Relaxed structures from a DFT study of RhCl(PF3)2 adsorbed on Si-terminated MnP-type RhSi(011) (axes b < a < c)

They can include metastable forms and reference structures, such as a clean host or a free molecule. Learned potentials proposed many of the starting structures, and made any amorphous part.

A slab (ClF6P2Rh49Si48), relaxed in rev-vdW-DF2 with the first 48 atoms held:
106
Lattice="13.2151 0 0 -5.5688 11.9845 0 0 0 25" pbc="T T F"
Si 12.645 1.027 6
Si 5.431 1.414 6
Si 7.949 4.023 6
Si 0.735 4.41 6
Si 3.253 7.019 6
Si 9.255 7.406 6
Si -1.443 10.016 6
Si 4.559 10.403 6
Rh 10.353 0.718 6.726
Rh 1.421 2.201 6.726
Rh 5.657 3.714 6.726
Rh 9.94 5.197 6.726
Rh 0.961 6.71 6.726
Rh 5.244 8.194 6.726
Rh -3.735 9.707 6.726
Rh 0.548 11.19 6.726
Rh 3.475 0.243 6.992
Rh 7.711 1.756 6.992
Rh -1.221 3.239 6.992
Rh 3.015 4.752 6.992
Rh 7.298 6.235 6.992
Rh -1.681 7.748 6.992
Rh 2.602 9.231 6.992
Rh 6.838 10.744 6.992
Si 3.701 2.543 7.718
Si 9.702 2.93 7.718
Si -0.995 5.539 7.718
Si 5.006 5.926 7.718
Si 7.524 8.535 7.718
Si 0.31 8.922 7.718
Si 2.828 11.531 7.718
Si -4.386 11.918 7.718
Si 0.161 2.173 8.795
Si 6.162 2.559 8.795
Si 8.68 5.169 8.795
Si 1.466 5.556 8.795
Si 3.984 8.165 8.795
Si -3.23 8.552 8.795
Si -0.712 11.161 8.795
Si 5.289 11.548 8.795
Rh 6.848 0.35 9.521
Rh 11.084 1.863 9.521
Rh 2.152 3.346 9.521
Rh 6.388 4.859 9.521
Rh -2.544 6.343 9.521
Rh 1.692 7.856 9.521
Rh 5.975 9.339 9.521
Rh -3.004 10.852 9.521
Rh 4.223 1.394 9.729
Rh 8.438 2.923 9.731
Rh -0.473 4.391 9.734
Rh 3.75 5.934 9.74
Rh 8.049 7.382 9.73
Rh -0.953 8.912 9.731
Rh 3.351 10.38 9.73
Rh 7.567 11.91 9.725
Si 9.125 0.707 10.473
Si 1.927 1.084 10.486
Si 4.421 3.718 10.479
Si 10.444 4.077 10.477
Si -0.27 6.699 10.477
Si 5.765 7.081 10.486
Si 8.242 9.701 10.46
Si 1.056 10.068 10.479
Si 9.417 6.438 11.643
Si 5.606 0.44 11.659
Si 11.701 0.787 11.659
Si 0.917 3.449 11.668
Si 6.956 3.798 11.688
Si 2.304 6.758 11.664
Si 4.753 9.403 11.675
Si -2.383 9.784 11.665
Rh 7.703 1.569 12.24
Rh 7.123 6.138 12.241
Rh -1.694 7.563 12.247
Rh 2.438 9.143 12.246
Rh 6.832 10.56 12.237
Rh 3.301 0.157 12.261
Rh -1.392 3.158 12.255
Rh 3.002 4.541 12.256
Rh 5.003 2.611 12.443
Rh 8.831 8.622 12.446
Rh 0.708 1.162 12.501
Rh 9.218 4.149 12.489
Rh 0.305 5.628 12.496
Rh 4.516 7.097 12.472
Rh -0.158 10.144 12.502
Rh 4.14 11.609 12.483
Si 9.926 1.936 13.032
Si -2.001 5.331 13.033
Si 0.537 7.931 13.04
Si -4.171 10.923 13.045
Si 1.841 11.323 13.038
Si 2.706 2.338 13.066
Si 6.538 8.38 13.156
Si 5.199 4.903 13.273
Rh 6.092 6.848 14.772
Cl 5.41 4.381 15.398
F 9.081 7.956 15.634
F 4.345 9.487 15.659
F 8.911 5.592 15.927
P 7.971 6.867 15.932
F 3.111 7.471 16.018
P 4.614 7.96 15.966
F 7.909 7.065 17.499
F 4.834 8.103 17.525

A slab (ClF6P2Rh49Si48), relaxed in rev-vdW-DF2 with the first 48 atoms held:
106
Lattice="13.2151 0 0 -5.5688 11.9845 0 0 0 25" pbc="T T F"
Si 12.645 1.027 6
Si 5.431 1.414 6
Si 7.949 4.023 6
Si 0.735 4.41 6
Si 3.253 7.019 6
Si 9.255 7.406 6
Si -1.443 10.016 6
Si 4.559 10.403 6
Rh 10.353 0.718 6.726
Rh 1.421 2.201 6.726
Rh 5.657 3.714 6.726
Rh 9.94 5.197 6.726
Rh 0.961 6.71 6.726
Rh 5.244 8.194 6.726
Rh -3.735 9.707 6.726
Rh 0.548 11.19 6.726
Rh 3.475 0.243 6.992
Rh 7.711 1.756 6.992
Rh -1.221 3.239 6.992
Rh 3.015 4.752 6.992
Rh 7.298 6.235 6.992
Rh -1.681 7.748 6.992
Rh 2.602 9.231 6.992
Rh 6.838 10.744 6.992
Si 3.701 2.543 7.718
Si 9.702 2.93 7.718
Si -0.995 5.539 7.718
Si 5.006 5.926 7.718
Si 7.524 8.535 7.718
Si 0.31 8.922 7.718
Si 2.828 11.531 7.718
Si -4.386 11.918 7.718
Si 0.161 2.173 8.795
Si 6.162 2.559 8.795
Si 8.68 5.169 8.795
Si 1.466 5.556 8.795
Si 3.984 8.165 8.795
Si -3.23 8.552 8.795
Si -0.712 11.161 8.795
Si 5.289 11.548 8.795
Rh 6.848 0.35 9.521
Rh 11.084 1.863 9.521
Rh 2.152 3.346 9.521
Rh 6.388 4.859 9.521
Rh -2.544 6.343 9.521
Rh 1.692 7.856 9.521
Rh 5.975 9.339 9.521
Rh -3.004 10.852 9.521
Rh 4.224 1.397 9.733
Rh 8.439 2.922 9.732
Rh -0.472 4.391 9.734
Rh 3.749 5.931 9.736
Rh 8.048 7.382 9.737
Rh -0.952 8.912 9.732
Rh 3.354 10.381 9.732
Rh 7.566 11.912 9.713
Si 9.123 0.708 10.473
Si 1.925 1.082 10.487
Si 4.421 3.713 10.477
Si 10.447 4.079 10.475
Si -0.27 6.701 10.479
Si 5.761 7.078 10.488
Si 8.248 9.702 10.455
Si 1.059 10.068 10.48
Si 5.608 0.445 11.658
Si 11.703 0.792 11.654
Si 0.911 3.449 11.666
Si 6.973 3.804 11.672
Si 9.422 6.446 11.65
Si 2.31 6.771 11.665
Si 4.768 9.413 11.693
Si -2.388 9.784 11.671
Rh 7.701 1.575 12.243
Rh 2.998 4.548 12.244
Rh 6.836 10.57 12.195
Rh 3.302 0.161 12.258
Rh -1.391 3.161 12.259
Rh 7.125 6.163 12.257
Rh -1.692 7.566 12.252
Rh 2.445 9.15 12.252
Rh 8.821 8.621 12.446
Rh 0.708 1.163 12.507
Rh 5.002 2.617 12.471
Rh 9.223 4.152 12.485
Rh 0.309 5.633 12.497
Rh 4.532 7.131 12.482
Rh -0.157 10.147 12.5
Rh 4.138 11.614 12.481
Si 9.93 1.936 13.03
Si -1.996 5.335 13.039
Si 0.542 7.937 13.037
Si -4.177 10.918 13.045
Si 1.841 11.328 13.04
Si 2.701 2.338 13.066
Si 5.196 4.872 13.182
Si 6.54 8.359 13.249
Rh 5.889 6.302 14.791
Cl 6.473 8.795 15.394
F 7.801 3.708 15.482
F 2.752 6.788 15.766
P 7.459 5.204 15.868
F 8.941 5.764 15.918
P 4.144 6.129 16.124
F 3.611 4.682 16.468
F 7.285 4.966 17.424
F 4.261 6.681 17.599

A slab (ClF6P2Rh49Si48), relaxed in rev-vdW-DF2 with the first 48 atoms held:
106
Lattice="13.2151 0 0 -5.5688 11.9845 0 0 0 25" pbc="T T F"
Si 12.645 1.027 6
Si 5.431 1.414 6
Si 7.949 4.023 6
Si 0.735 4.41 6
Si 3.253 7.019 6
Si 9.255 7.406 6
Si -1.443 10.016 6
Si 4.559 10.403 6
Rh 10.353 0.718 6.726
Rh 1.421 2.201 6.726
Rh 5.657 3.714 6.726
Rh 9.94 5.197 6.726
Rh 0.961 6.71 6.726
Rh 5.244 8.194 6.726
Rh -3.735 9.707 6.726
Rh 0.548 11.19 6.726
Rh 3.475 0.243 6.992
Rh 7.711 1.756 6.992
Rh -1.221 3.239 6.992
Rh 3.015 4.752 6.992
Rh 7.298 6.235 6.992
Rh -1.681 7.748 6.992
Rh 2.602 9.231 6.992
Rh 6.838 10.744 6.992
Si 3.701 2.543 7.718
Si 9.702 2.93 7.718
Si -0.995 5.539 7.718
Si 5.006 5.926 7.718
Si 7.524 8.535 7.718
Si 0.31 8.922 7.718
Si 2.828 11.531 7.718
Si -4.386 11.918 7.718
Si 0.161 2.173 8.795
Si 6.162 2.559 8.795
Si 8.68 5.169 8.795
Si 1.466 5.556 8.795
Si 3.984 8.165 8.795
Si -3.23 8.552 8.795
Si -0.712 11.161 8.795
Si 5.289 11.548 8.795
Rh 6.848 0.35 9.521
Rh 11.084 1.863 9.521
Rh 2.152 3.346 9.521
Rh 6.388 4.859 9.521
Rh -2.544 6.343 9.521
Rh 1.692 7.856 9.521
Rh 5.975 9.339 9.521
Rh -3.004 10.852 9.521
Rh 4.226 1.39 9.73
Rh 8.439 2.919 9.731
Rh -0.472 4.388 9.73
Rh 3.743 5.918 9.724
Rh 8.046 7.386 9.729
Rh -0.954 8.915 9.731
Rh 3.351 10.383 9.734
Rh 7.573 11.926 9.741
Si 9.121 0.707 10.477
Si 1.942 1.089 10.486
Si 4.419 3.709 10.459
Si 10.447 4.076 10.478
Si -0.267 6.699 10.473
Si 5.749 7.076 10.486
Si 8.244 9.71 10.48
Si 1.053 10.069 10.476
Si 5.593 0.445 11.644
Si 11.696 0.766 11.664
Si 0.929 3.411 11.674
Si 7.008 3.792 11.665
Si 9.429 6.433 11.659
Si 2.31 6.779 11.658
Si 4.741 9.441 11.669
Si -2.436 9.791 11.688
Rh 3.299 0.147 12.241
Rh 7.698 1.571 12.249
Rh -1.386 3.15 12.246
Rh 3.009 4.568 12.235
Rh -1.689 7.561 12.24
Rh 7.124 6.149 12.261
Rh 2.432 9.149 12.255
Rh 6.826 10.533 12.258
Rh 5.008 2.629 12.446
Rh 8.827 8.603 12.445
Rh 0.692 1.104 12.472
Rh 9.234 4.152 12.501
Rh 0.317 5.616 12.482
Rh 4.531 7.154 12.501
Rh -0.174 10.139 12.487
Rh 4.128 11.62 12.496
Si 9.929 1.939 13.04
Si 5.22 4.929 13.045
Si -1.982 5.331 13.037
Si 0.535 7.928 13.032
Si 1.822 11.323 13.033
Si 6.529 8.33 13.067
Si 2.716 2.389 13.154
Si -4.19 10.896 13.275
Rh 2.266 0.865 14.774
Cl -3.967 10.376 15.4
F 0.5 3.496 15.643
F 5.088 2.187 15.839
F -0.348 11.788 15.821
P 0.77 1.97 15.95
P 4.124 0.939 15.965
F 12.483 1.477 15.987
F 4.018 0.912 17.541
F 0.974 2.112 17.512

A slab (ClF6P2Rh49Si48), relaxed in rev-vdW-DF2 with the first 48 atoms held:
106
Lattice="13.2151 0 0 -5.5688 11.9845 0 0 0 25" pbc="T T F"
Si 12.645 1.027 6
Si 5.431 1.414 6
Si 7.949 4.023 6
Si 0.735 4.41 6
Si 3.253 7.019 6
Si 9.255 7.406 6
Si -1.443 10.016 6
Si 4.559 10.403 6
Rh 10.353 0.718 6.726
Rh 1.421 2.201 6.726
Rh 5.657 3.714 6.726
Rh 9.94 5.197 6.726
Rh 0.961 6.71 6.726
Rh 5.244 8.194 6.726
Rh -3.735 9.707 6.726
Rh 0.548 11.19 6.726
Rh 3.475 0.243 6.992
Rh 7.711 1.756 6.992
Rh -1.221 3.239 6.992
Rh 3.015 4.752 6.992
Rh 7.298 6.235 6.992
Rh -1.681 7.748 6.992
Rh 2.602 9.231 6.992
Rh 6.838 10.744 6.992
Si 3.701 2.543 7.718
Si 9.702 2.93 7.718
Si -0.995 5.539 7.718
Si 5.006 5.926 7.718
Si 7.524 8.535 7.718
Si 0.31 8.922 7.718
Si 2.828 11.531 7.718
Si -4.386 11.918 7.718
Si 0.161 2.173 8.795
Si 6.162 2.559 8.795
Si 8.68 5.169 8.795
Si 1.466 5.556 8.795
Si 3.984 8.165 8.795
Si -3.23 8.552 8.795
Si -0.712 11.161 8.795
Si 5.289 11.548 8.795
Rh 6.848 0.35 9.521
Rh 11.084 1.863 9.521
Rh 2.152 3.346 9.521
Rh 6.388 4.859 9.521
Rh -2.544 6.343 9.521
Rh 1.692 7.856 9.521
Rh 5.975 9.339 9.521
Rh -3.004 10.852 9.521
Rh 4.225 1.39 9.737
Rh 8.44 2.92 9.732
Rh -0.469 4.389 9.732
Rh 3.743 5.919 9.713
Rh 8.047 7.389 9.733
Rh -0.953 8.915 9.732
Rh 3.351 10.384 9.734
Rh 7.572 11.923 9.736
Si 9.122 0.709 10.479
Si 1.938 1.085 10.488
Si 4.425 3.709 10.455
Si 10.45 4.076 10.479
Si -0.269 6.7 10.473
Si 5.748 7.074 10.487
Si 8.244 9.705 10.477
Si 1.055 10.071 10.475
Si 5.599 0.454 11.651
Si 11.702 0.778 11.665
Si 0.944 3.421 11.693
Si 7.004 3.791 11.671
Si 9.431 6.437 11.658
Si 2.311 6.784 11.654
Si 4.734 9.441 11.666
Si -2.419 9.796 11.673
Rh 3.013 4.578 12.195
Rh -1.69 7.567 12.242
Rh 6.821 10.54 12.244
Rh 3.302 0.17 12.257
Rh 7.7 1.574 12.252
Rh -1.379 3.157 12.252
Rh 7.125 6.153 12.258
Rh 2.432 9.153 12.259
Rh 4.997 2.628 12.447
Rh 0.709 1.138 12.482
Rh 9.235 4.155 12.5
Rh 0.315 5.622 12.481
Rh 4.531 7.155 12.507
Rh 8.825 8.609 12.471
Rh -0.169 10.145 12.485
Rh 4.131 11.625 12.497
Si 9.933 1.944 13.037
Si 5.215 4.926 13.045
Si -1.982 5.335 13.04
Si 0.538 7.928 13.029
Si 1.827 11.327 13.039
Si 6.524 8.33 13.066
Si 2.716 2.367 13.249
Si -4.197 10.864 13.182
Rh 2.067 0.309 14.792
Cl 2.644 2.802 15.393
F -1.573 9.707 15.473
F 12.123 0.7 15.746
P -1.926 11.2 15.864
F -0.448 11.771 15.916
P 0.33 0.126 16.134
F 7.511 10.66 16.551
F -2.099 10.954 17.419
F 0.421 0.758 17.579
